Relaxed structures: TiNbAl6

In TiNbAl6, every Al atom was replaced by Co, Cu or Ga. Each began in the structure of TiNbAl6, and the atoms and the lattice relaxed within its symmetry.

TiNbAl6 (P4/mmm), relaxed in LDA (VASP):
{"group": "P4/mmm", "cell": {"a": 3.787, "c": 8.527}, "sites": [["Al", "1b", 0, 0, 0.5], ["Al", "1c", 0.5, 0.5, 0], ["Al", "4i", 0, 0.5, 0.2479], ["Nb", "1d", 0.5, 0.5, 0.5], ["Ti", "1a", 0, 0, 0]]}

TiNbAl6 (P4/mmm), relaxed in vdW-DF3-opt1 (Quantum ESPRESSO):
{"group": "P4/mmm", "cell": {"a": 3.817, "c": 8.601}, "sites": [["Al", "1b", 0, 0, 0.5], ["Al", "1c", 0.5, 0.5, 0], ["Al", "4i", 0, 0.5, 0.2479], ["Nb", "1d", 0.5, 0.5, 0.5], ["Ti", "1a", 0, 0, 0]]}

TiNbAl6 (P4/mmm), relaxed in r2SCAN+rVV10 (our DFT code):
{"group": "P4/mmm", "cell": {"a": 3.819, "c": 8.58}, "sites": [["Al", "1b", 0, 0, 0.5], ["Al", "1c", 0.5, 0.5, 0], ["Al", "4i", 0, 0.5, 0.2482], ["Nb", "1d", 0.5, 0.5, 0.5], ["Ti", "1a", 0, 0, 0]]}

TiNbAl6 (P4/mmm), relaxed in HSE06 (our DFT code):
{"group": "P4/mmm", "cell": {"a": 3.819, "c": 8.612}, "sites": [["Al", "1b", 0, 0, 0.5], ["Al", "1c", 0.5, 0.5, 0], ["Al", "4i", 0, 0.5, 0.2484], ["Nb", "1d", 0.5, 0.5, 0.5], ["Ti", "1a", 0, 0, 0]]}

TiNbAl6 (P4/mmm), relaxed in WC (SIESTA):
{"group": "P4/mmm", "cell": {"a": 3.826, "c": 8.592}, "sites": [["Al", "1b", 0, 0, 0.5], ["Al", "1c", 0.5, 0.5, 0], ["Al", "4i", 0, 0.5, 0.2477], ["Nb", "1d", 0.5, 0.5, 0.5], ["Ti", "1a", 0, 0, 0]]}

TiNbCo6 (P4/mmm), spin-polarized, relaxed in r2SCAN (our DFT code) (doubtful):
{"group": "P4/mmm", "cell": {"a": 3.582, "c": 7.496}, "sites": [["Co", "1b", 0, 0, 0.5], ["Co", "1c", 0.5, 0.5, 0], ["Co", "4i", 0, 0.5, 0.2449], ["Nb", "1d", 0.5, 0.5, 0.5], ["Ti", "1a", 0, 0, 0]]}

TiNbCo6 (P4/mmm), spin-polarized, relaxed in PBEsol (our DFT code):
{"group": "P4/mmm", "cell": {"a": 3.577, "c": 7.215}, "sites": [["Co", "1b", 0, 0, 0.5], ["Co", "1c", 0.5, 0.5, 0], ["Co", "4i", 0, 0.5, 0.2464], ["Nb", "1d", 0.5, 0.5, 0.5], ["Ti", "1a", 0, 0, 0]]}

TiNbCo6 (P4/mmm), spin-polarized, relaxed in r2SCAN+rVV10 (our DFT code) (doubtful):
{"group": "P4/mmm", "cell": {"a": 3.572, "c": 7.461}, "sites": [["Co", "1b", 0, 0, 0.5], ["Co", "1c", 0.5, 0.5, 0], ["Co", "4i", 0, 0.5, 0.2448], ["Nb", "1d", 0.5, 0.5, 0.5], ["Ti", "1a", 0, 0, 0]]}

TiNbCu6 (P4/mmm), unstable to distortion according to a learned potential, relaxed in PBEsol (our DFT code):
{"group": "P4/mmm", "cell": {"a": 4.15, "c": 5.891}, "sites": [["Cu", "1b", 0, 0, 0.5], ["Cu", "1c", 0.5, 0.5, 0], ["Cu", "4i", 0, 0.5, 0.2445], ["Nb", "1d", 0.5, 0.5, 0.5], ["Ti", "1a", 0, 0, 0]]}

TiNbCu6 (P4/mmm), unstable to distortion according to a learned potential, relaxed in r2SCAN+rVV10 (our DFT code):
{"group": "P4/mmm", "cell": {"a": 4.154, "c": 5.898}, "sites": [["Cu", "1b", 0, 0, 0.5], ["Cu", "1c", 0.5, 0.5, 0], ["Cu", "4i", 0, 0.5, 0.2443], ["Nb", "1d", 0.5, 0.5, 0.5], ["Ti", "1a", 0, 0, 0]]}

TiNbCu6 (P4/mmm), unstable to distortion according to a learned potential, relaxed in HSE06 (our DFT code):
{"group": "P4/mmm", "cell": {"a": 4.205, "c": 5.933}, "sites": [["Cu", "1b", 0, 0, 0.5], ["Cu", "1c", 0.5, 0.5, 0], ["Cu", "4i", 0, 0.5, 0.2457], ["Nb", "1d", 0.5, 0.5, 0.5], ["Ti", "1a", 0, 0, 0]]}

TiNbGa6 (P4/mmm), relaxed in LDA (VASP):
{"group": "P4/mmm", "cell": {"a": 3.716, "c": 8.622}, "sites": [["Ga", "1b", 0, 0, 0.5], ["Ga", "1c", 0.5, 0.5, 0], ["Ga", "4i", 0, 0.5, 0.2467], ["Nb", "1d", 0.5, 0.5, 0.5], ["Ti", "1a", 0, 0, 0]]}

TiNbGa6 (P4/mmm), relaxed in vdW-DF3-opt1 (Quantum ESPRESSO):
{"group": "P4/mmm", "cell": {"a": 3.758, "c": 8.737}, "sites": [["Ga", "1b", 0, 0, 0.5], ["Ga", "1c", 0.5, 0.5, 0], ["Ga", "4i", 0, 0.5, 0.2471], ["Nb", "1d", 0.5, 0.5, 0.5], ["Ti", "1a", 0, 0, 0]]}

TiNbGa6 (P4/mmm), relaxed in r2SCAN+rVV10 (our DFT code):
{"group": "P4/mmm", "cell": {"a": 3.759, "c": 8.717}, "sites": [["Ga", "1b", 0, 0, 0.5], ["Ga", "1c", 0.5, 0.5, 0], ["Ga", "4i", 0, 0.5, 0.2472], ["Nb", "1d", 0.5, 0.5, 0.5], ["Ti", "1a", 0, 0, 0]]}

TiNbGa6 (P4/mmm), relaxed in HSE06 (our DFT code):
{"group": "P4/mmm", "cell": {"a": 3.777, "c": 8.753}, "sites": [["Ga", "1b", 0, 0, 0.5], ["Ga", "1c", 0.5, 0.5, 0], ["Ga", "4i", 0, 0.5, 0.2478], ["Nb", "1d", 0.5, 0.5, 0.5], ["Ti", "1a", 0, 0, 0]]}

TiNbGa6 (P4/mmm), relaxed in WC (SIESTA):
{"group": "P4/mmm", "cell": {"a": 3.774, "c": 8.742}, "sites": [["Ga", "1b", 0, 0, 0.5], ["Ga", "1c", 0.5, 0.5, 0], ["Ga", "4i", 0, 0.5, 0.2469], ["Nb", "1d", 0.5, 0.5, 0.5], ["Ti", "1a", 0, 0, 0]]}

TiNbGa6 (P4/mmm), held on the lattice of TiNbAl6, relaxed in r2SCAN (our DFT code):
{"group": "P4/mmm", "cell": {"a": 3.825, "c": 8.592}, "sites": [["Ga", "1b", 0, 0, 0.5], ["Ga", "1c", 0.5, 0.5, 0], ["Ga", "4i", 0, 0.5, 0.2469], ["Nb", "1d", 0.5, 0.5, 0.5], ["Ti", "1a", 0, 0, 0]]}

TiNbGa6 (P4/mmm), held on the lattice of TiNbAl6, relaxed in PBEsol (our DFT code):
{"group": "P4/mmm", "cell": {"a": 3.816, "c": 8.581}, "sites": [["Ga", "1b", 0, 0, 0.5], ["Ga", "1c", 0.5, 0.5, 0], ["Ga", "4i", 0, 0.5, 0.2469], ["Nb", "1d", 0.5, 0.5, 0.5], ["Ti", "1a", 0, 0, 0]]}

TiNbGa6 (P4/mmm), held on the lattice of TiNbAl6, relaxed in r2SCAN+rVV10 (our DFT code):
{"group": "P4/mmm", "cell": {"a": 3.819, "c": 8.58}, "sites": [["Ga", "1b", 0, 0, 0.5], ["Ga", "1c", 0.5, 0.5, 0], ["Ga", "4i", 0, 0.5, 0.2469], ["Nb", "1d", 0.5, 0.5, 0.5], ["Ti", "1a", 0, 0, 0]]}

TiNbGa6 (P4/mmm), held on the lattice of TiNbAl6, relaxed in HSE06 (our DFT code):
{"group": "P4/mmm", "cell": {"a": 3.819, "c": 8.612}, "sites": [["Ga", "1b", 0, 0, 0.5], ["Ga", "1c", 0.5, 0.5, 0], ["Ga", "4i", 0, 0.5, 0.2475], ["Nb", "1d", 0.5, 0.5, 0.5], ["Ti", "1a", 0, 0, 0]]}
